Relaxed surfaces of Ti9C4O2 (P-3c1)

Miller indices refer to the conventional cell with roughly a = 5.3 Å, c = 14.7 Å. A slab's termination, or an adsorbate's site, needn't be the most stable one. Unless it was free, the lattice is the bulk crystal's, which may come from another functional.

A (10-14) slab (24 C, 12 O and 54 Ti atoms), relaxed in RPBE:
90
Lattice="5.3037 0 0 0 23.576 0 0 0 23.335" pbc="T T F"
Ti 3.602 7.087 7.528
Ti 1.768 10.905 7.55
Ti 3.52 22.747 7.552
C 5.265 11.634 8.064
C 0.051 23.395 8.06
O 5.293 7.783 8.278
Ti 0.749 5.865 8.389
Ti 4.524 17.764 8.406
O 5.222 19.592 8.386
Ti 4.323 1.696 8.475
Ti 4.473 9.751 8.496
Ti 0.986 13.509 8.465
Ti 0.781 21.49 8.476
C 2.679 18.223 9.014
O 2.621 2.534 9.147
C 2.59 6.402 9.079
O 2.697 14.35 9.117
Ti 1.673 0.604 9.209
Ti 3.625 12.436 9.204
Ti 1.82 8.488 9.259
C 2.683 10.479 9.302
Ti 3.512 20.25 9.328
C 2.598 22.213 9.268
Ti 3.518 4.542 9.353
Ti 1.839 16.361 9.387
C 5.284 5.193 10.131
Ti 4.413 15.105 10.142
C 0.06 17.005 10.105
Ti 0.916 3.288 10.178
Ti 0.871 11.241 10.226
Ti 0.971 19.014 10.22
Ti 4.424 22.991 10.216
C 5.267 1.404 10.286
Ti 4.357 7.229 10.262
C 0.038 13.227 10.28
Ti 1.713 6.12 11.117
Ti 3.622 17.912 11.126
Ti 3.478 2.163 11.187
O 2.64 4.158 11.224
C 2.644 8.059 11.176
Ti 3.503 10.003 11.206
Ti 1.835 13.973 11.183
O 2.691 15.961 11.222
C 2.648 19.825 11.21
Ti 1.788 21.76 11.198
Ti 4.453 4.935 12.129
O 0.011 10.78 12.111
Ti 4.478 12.775 12.148
Ti 0.864 16.754 12.137
C 0.004 18.688 12.125
O 5.264 22.553 12.113
Ti 0.817 0.965 12.152
C 0.008 6.878 12.159
Ti 0.939 8.818 12.218
Ti 4.333 20.602 12.209
C 2.688 13.534 13.049
C 2.614 1.711 13.055
Ti 1.781 3.697 13.109
Ti 3.599 7.709 13.073
Ti 3.532 15.522 13.119
Ti 1.681 19.499 13.115
C 2.672 9.745 13.204
Ti 1.735 11.65 13.158
C 2.592 21.509 13.23
Ti 3.543 23.408 13.193
Ti 0.812 22.153 13.948
C 5.272 4.459 14.033
Ti 4.437 10.395 13.982
Ti 4.443 18.264 14.007
Ti 4.331 2.501 14.131
Ti 0.831 6.449 14.076
Ti 0.978 14.333 14.126
C 0.053 16.3 14.067
O 5.259 0.588 14.219
O 0.03 12.404 14.188
C 0.062 8.536 14.256
C 5.276 20.291 14.321
Ti 3.482 5.187 14.839
Ti 1.666 1.428 14.87
Ti 1.903 9.072 14.946
Ti 3.633 13.241 14.86
Ti 1.871 17.024 14.859
O 2.733 18.921 14.949
Ti 3.431 20.75 14.929
O 2.663 7.154 15.057
C 2.691 3.304 15.271
C 2.601 15.118 15.275
Ti 0.884 4.032 15.785
Ti 4.354 7.85 15.807
Ti 4.436 15.767 15.783

A (10-14) slab with H added as an adsorbate (24 C, 1 H, 12 O and 54 Ti atoms), relaxed in RPBE with the first 55 atoms held:
91
Lattice="5.3037 0 0 0 23.576 0 0 0 23.335" pbc="T T F"
Ti 3.602 7.087 6.278
Ti 1.768 10.905 6.3
Ti 3.52 22.747 6.302
C 5.265 11.634 6.814
C 0.051 23.395 6.81
O 5.293 7.783 7.028
Ti 0.749 5.865 7.139
O 5.222 19.592 7.136
Ti 4.323 1.696 7.225
Ti 4.473 9.751 7.246
Ti 0.986 13.509 7.215
Ti 4.524 17.764 7.156
Ti 0.781 21.49 7.226
C 2.59 6.402 7.829
C 2.679 18.223 7.764
O 2.621 2.534 7.897
O 2.697 14.35 7.867
Ti 1.673 0.604 7.959
Ti 1.82 8.488 8.009
Ti 3.625 12.436 7.954
C 2.598 22.213 8.018
Ti 3.518 4.542 8.103
C 2.683 10.479 8.052
Ti 1.839 16.361 8.137
Ti 3.512 20.25 8.078
Ti 0.916 3.288 8.928
C 5.284 5.193 8.881
Ti 4.413 15.105 8.892
C 0.06 17.005 8.855
C 5.267 1.404 9.036
Ti 4.357 7.229 9.012
Ti 0.871 11.241 8.976
C 0.038 13.227 9.03
Ti 0.971 19.014 8.97
Ti 4.424 22.991 8.966
Ti 3.478 2.163 9.937
Ti 1.713 6.12 9.867
C 2.644 8.059 9.926
Ti 1.835 13.973 9.933
Ti 3.622 17.912 9.876
Ti 1.788 21.76 9.948
O 2.64 4.158 9.974
Ti 3.503 10.003 9.956
O 2.691 15.961 9.972
C 2.648 19.825 9.96
Ti 0.817 0.965 10.902
Ti 4.453 4.935 10.879
C 0.008 6.878 10.909
O 0.011 10.78 10.861
Ti 4.478 12.775 10.898
Ti 0.864 16.754 10.887
C 0.004 18.688 10.875
O 5.264 22.553 10.863
Ti 0.939 8.818 10.968
Ti 4.333 20.602 10.959
C 2.617 1.713 11.805
Ti 3.591 7.714 11.838
C 2.686 13.527 11.799
Ti 1.791 3.699 11.86
Ti 1.732 11.641 11.91
Ti 3.532 15.518 11.869
Ti 1.681 19.501 11.865
Ti 3.545 23.409 11.946
C 2.657 9.737 11.967
C 2.592 21.51 11.98
Ti 4.403 10.386 12.731
Ti 0.813 22.155 12.699
C 5.282 4.461 12.778
Ti 0.864 6.434 12.81
C 0.054 16.298 12.817
Ti 4.443 18.263 12.757
Ti 4.338 2.513 12.879
C 0.058 8.519 12.929
O 0.03 12.391 12.946
Ti 0.979 14.329 12.878
O 5.265 0.595 12.968
C 5.276 20.293 13.072
Ti 1.673 1.438 13.621
Ti 3.504 5.217 13.602
Ti 3.634 13.239 13.611
Ti 1.872 17.023 13.607
O 2.735 18.921 13.699
Ti 3.431 20.752 13.679
O 2.709 7.161 13.789
Ti 1.853 9.012 13.777
C 2.708 3.319 14.019
C 2.602 15.117 14.024
Ti 0.898 4.038 14.528
Ti 4.436 15.766 14.533
Ti 4.494 7.976 14.588
H 0.769 8.72 15.424

A (10-14) slab with H added as an adsorbate (24 C, 1 H, 12 O and 54 Ti atoms), relaxed in RPBE with the first 55 atoms held:
91
Lattice="5.3037 0 0 0 23.576 0 0 0 23.335" pbc="T T F"
Ti 3.602 7.087 6.278
Ti 1.768 10.905 6.3
Ti 3.52 22.747 6.302
C 5.265 11.634 6.814
C 0.051 23.395 6.81
O 5.293 7.783 7.028
Ti 0.749 5.865 7.139
O 5.222 19.592 7.136
Ti 4.323 1.696 7.225
Ti 4.473 9.751 7.246
Ti 0.986 13.509 7.215
Ti 4.524 17.764 7.156
Ti 0.781 21.49 7.226
C 2.59 6.402 7.829
C 2.679 18.223 7.764
O 2.621 2.534 7.897
O 2.697 14.35 7.867
Ti 1.673 0.604 7.959
Ti 1.82 8.488 8.009
Ti 3.625 12.436 7.954
C 2.598 22.213 8.018
Ti 3.518 4.542 8.103
C 2.683 10.479 8.052
Ti 1.839 16.361 8.137
Ti 3.512 20.25 8.078
Ti 0.916 3.288 8.928
C 5.284 5.193 8.881
Ti 4.413 15.105 8.892
C 0.06 17.005 8.855
C 5.267 1.404 9.036
Ti 4.357 7.229 9.012
Ti 0.871 11.241 8.976
C 0.038 13.227 9.03
Ti 0.971 19.014 8.97
Ti 4.424 22.991 8.966
Ti 3.478 2.163 9.937
Ti 1.713 6.12 9.867
C 2.644 8.059 9.926
Ti 1.835 13.973 9.933
Ti 3.622 17.912 9.876
Ti 1.788 21.76 9.948
O 2.64 4.158 9.974
Ti 3.503 10.003 9.956
O 2.691 15.961 9.972
C 2.648 19.825 9.96
Ti 0.817 0.965 10.902
Ti 4.453 4.935 10.879
C 0.008 6.878 10.909
O 0.011 10.78 10.861
Ti 4.478 12.775 10.898
Ti 0.864 16.754 10.887
C 0.004 18.688 10.875
O 5.264 22.553 10.863
Ti 0.939 8.818 10.968
Ti 4.333 20.602 10.959
C 2.616 1.711 11.805
Ti 3.601 7.697 11.812
C 2.684 13.532 11.797
Ti 1.784 3.696 11.86
C 2.676 9.745 11.945
Ti 1.726 11.648 11.91
Ti 3.529 15.525 11.868
Ti 1.68 19.501 11.864
Ti 3.544 23.41 11.949
C 2.591 21.51 11.98
Ti 0.812 22.154 12.699
C 5.278 4.456 12.775
Ti 0.839 6.45 12.822
Ti 4.428 10.379 12.764
C 0.051 16.302 12.815
Ti 4.442 18.265 12.757
Ti 4.336 2.505 12.882
O 0.021 12.404 12.943
Ti 0.974 14.336 12.874
O 5.261 0.591 12.975
C 0.062 8.521 12.985
C 5.276 20.292 13.071
Ti 1.671 1.432 13.622
Ti 3.501 5.197 13.603
Ti 3.628 13.25 13.602
Ti 1.868 17.027 13.609
Ti 1.913 9.068 13.68
O 2.733 18.923 13.699
Ti 3.431 20.752 13.679
O 2.675 7.17 13.809
C 2.691 3.311 14.023
C 2.597 15.122 14.025
Ti 0.89 4.06 14.535
Ti 4.432 15.772 14.532
Ti 4.383 7.817 14.556
H 3.579 9.605 14.609

A (10-14) slab with OH added as an adsorbate (24 C, 1 H, 13 O and 54 Ti atoms), relaxed in RPBE with the first 55 atoms held:
92
Lattice="5.3037 0 0 0 23.576 0 0 0 23.335" pbc="T T F"
Ti 3.602 7.087 6.278
Ti 1.768 10.905 6.3
Ti 3.52 22.747 6.302
C 5.265 11.634 6.814
C 0.051 23.395 6.81
O 5.293 7.783 7.028
Ti 0.749 5.865 7.139
O 5.222 19.592 7.136
Ti 4.323 1.696 7.225
Ti 4.473 9.751 7.246
Ti 0.986 13.509 7.215
Ti 4.524 17.764 7.156
Ti 0.781 21.49 7.226
C 2.59 6.402 7.829
C 2.679 18.223 7.764
O 2.621 2.534 7.897
O 2.697 14.35 7.867
Ti 1.673 0.604 7.959
Ti 1.82 8.488 8.009
Ti 3.625 12.436 7.954
C 2.598 22.213 8.018
Ti 3.518 4.542 8.103
C 2.683 10.479 8.052
Ti 1.839 16.361 8.137
Ti 3.512 20.25 8.078
Ti 0.916 3.288 8.928
C 5.284 5.193 8.881
Ti 4.413 15.105 8.892
C 0.06 17.005 8.855
C 5.267 1.404 9.036
Ti 4.357 7.229 9.012
Ti 0.871 11.241 8.976
C 0.038 13.227 9.03
Ti 0.971 19.014 8.97
Ti 4.424 22.991 8.966
Ti 3.478 2.163 9.937
Ti 1.713 6.12 9.867
C 2.644 8.059 9.926
Ti 1.835 13.973 9.933
Ti 3.622 17.912 9.876
Ti 1.788 21.76 9.948
O 2.64 4.158 9.974
Ti 3.503 10.003 9.956
O 2.691 15.961 9.972
C 2.648 19.825 9.96
Ti 0.817 0.965 10.902
Ti 4.453 4.935 10.879
C 0.008 6.878 10.909
O 0.011 10.78 10.861
Ti 4.478 12.775 10.898
Ti 0.864 16.754 10.887
C 0.004 18.688 10.875
O 5.264 22.553 10.863
Ti 0.939 8.818 10.968
Ti 4.333 20.602 10.959
C 2.618 1.714 11.805
Ti 3.59 7.71 11.833
C 2.683 13.527 11.798
Ti 1.793 3.7 11.86
Ti 1.732 11.638 11.917
Ti 3.532 15.517 11.868
Ti 1.681 19.501 11.865
Ti 3.546 23.41 11.946
C 2.655 9.729 11.97
C 2.592 21.511 11.98
Ti 4.394 10.39 12.724
Ti 0.813 22.155 12.7
C 5.283 4.464 12.779
Ti 0.875 6.43 12.798
C 0.053 16.298 12.816
Ti 4.443 18.263 12.757
Ti 4.342 2.515 12.878
C 0.06 8.512 12.924
Ti 0.978 14.327 12.879
O 5.267 0.595 12.969
O 0.027 12.387 12.952
C 5.276 20.292 13.071
Ti 1.675 1.437 13.621
Ti 3.504 5.215 13.609
Ti 3.632 13.24 13.607
Ti 1.87 17.022 13.608
O 2.735 18.921 13.698
Ti 3.432 20.751 13.679
O 2.717 7.175 13.791
Ti 1.859 9.02 13.797
C 2.711 3.319 14.02
C 2.602 15.118 14.025
Ti 0.903 4.039 14.528
Ti 4.436 15.767 14.533
Ti 4.518 8 14.6
O 0.755 8.756 15.662
H 0.676 9.466 16.317

A (10-14) slab with OH added as an adsorbate (24 C, 1 H, 13 O and 54 Ti atoms), relaxed in RPBE with the first 55 atoms held:
92
Lattice="5.3037 0 0 0 23.576 0 0 0 23.335" pbc="T T F"
Ti 3.602 7.087 6.278
Ti 1.768 10.905 6.3
Ti 3.52 22.747 6.302
C 5.265 11.634 6.814
C 0.051 23.395 6.81
O 5.293 7.783 7.028
Ti 0.749 5.865 7.139
O 5.222 19.592 7.136
Ti 4.323 1.696 7.225
Ti 4.473 9.751 7.246
Ti 0.986 13.509 7.215
Ti 4.524 17.764 7.156
Ti 0.781 21.49 7.226
C 2.59 6.402 7.829
C 2.679 18.223 7.764
O 2.621 2.534 7.897
O 2.697 14.35 7.867
Ti 1.673 0.604 7.959
Ti 1.82 8.488 8.009
Ti 3.625 12.436 7.954
C 2.598 22.213 8.018
Ti 3.518 4.542 8.103
C 2.683 10.479 8.052
Ti 1.839 16.361 8.137
Ti 3.512 20.25 8.078
Ti 0.916 3.288 8.928
C 5.284 5.193 8.881
Ti 4.413 15.105 8.892
C 0.06 17.005 8.855
C 5.267 1.404 9.036
Ti 4.357 7.229 9.012
Ti 0.871 11.241 8.976
C 0.038 13.227 9.03
Ti 0.971 19.014 8.97
Ti 4.424 22.991 8.966
Ti 3.478 2.163 9.937
Ti 1.713 6.12 9.867
C 2.644 8.059 9.926
Ti 1.835 13.973 9.933
Ti 3.622 17.912 9.876
Ti 1.788 21.76 9.948
O 2.64 4.158 9.974
Ti 3.503 10.003 9.956
O 2.691 15.961 9.972
C 2.648 19.825 9.96
Ti 0.817 0.965 10.902
Ti 4.453 4.935 10.879
C 0.008 6.878 10.909
O 0.011 10.78 10.861
Ti 4.478 12.775 10.898
Ti 0.864 16.754 10.887
C 0.004 18.688 10.875
O 5.264 22.553 10.863
Ti 0.939 8.818 10.968
Ti 4.333 20.602 10.959
C 2.609 1.711 11.813
Ti 3.617 7.705 11.829
C 2.689 13.529 11.8
Ti 1.767 3.688 11.856
Ti 1.743 11.64 11.918
Ti 3.532 15.52 11.869
Ti 1.68 19.501 11.865
C 2.685 9.732 11.967
C 2.59 21.512 11.983
Ti 3.54 23.414 11.951
Ti 0.888 6.453 12.749
Ti 4.457 10.389 12.736
Ti 0.809 22.157 12.699
C 5.27 4.474 12.766
C 0.054 16.299 12.817
Ti 4.443 18.263 12.757
Ti 4.307 2.51 12.906
O 0.034 12.396 12.945
Ti 0.979 14.33 12.876
O 5.246 0.596 12.966
C 0.076 8.522 13.043
C 5.274 20.294 13.071
Ti 1.647 1.46 13.634
Ti 3.633 13.24 13.611
Ti 1.871 17.022 13.609
Ti 3.502 5.169 13.665
Ti 1.93 9.047 13.709
O 2.733 18.921 13.699
Ti 3.43 20.75 13.679
O 2.682 7.157 13.788
C 2.647 3.322 14.034
C 2.602 15.116 14.024
Ti 0.813 4.12 14.543
Ti 4.437 15.765 14.532
Ti 4.446 7.643 14.594
O 4.632 5.647 15.544
H 4.125 5.401 16.343
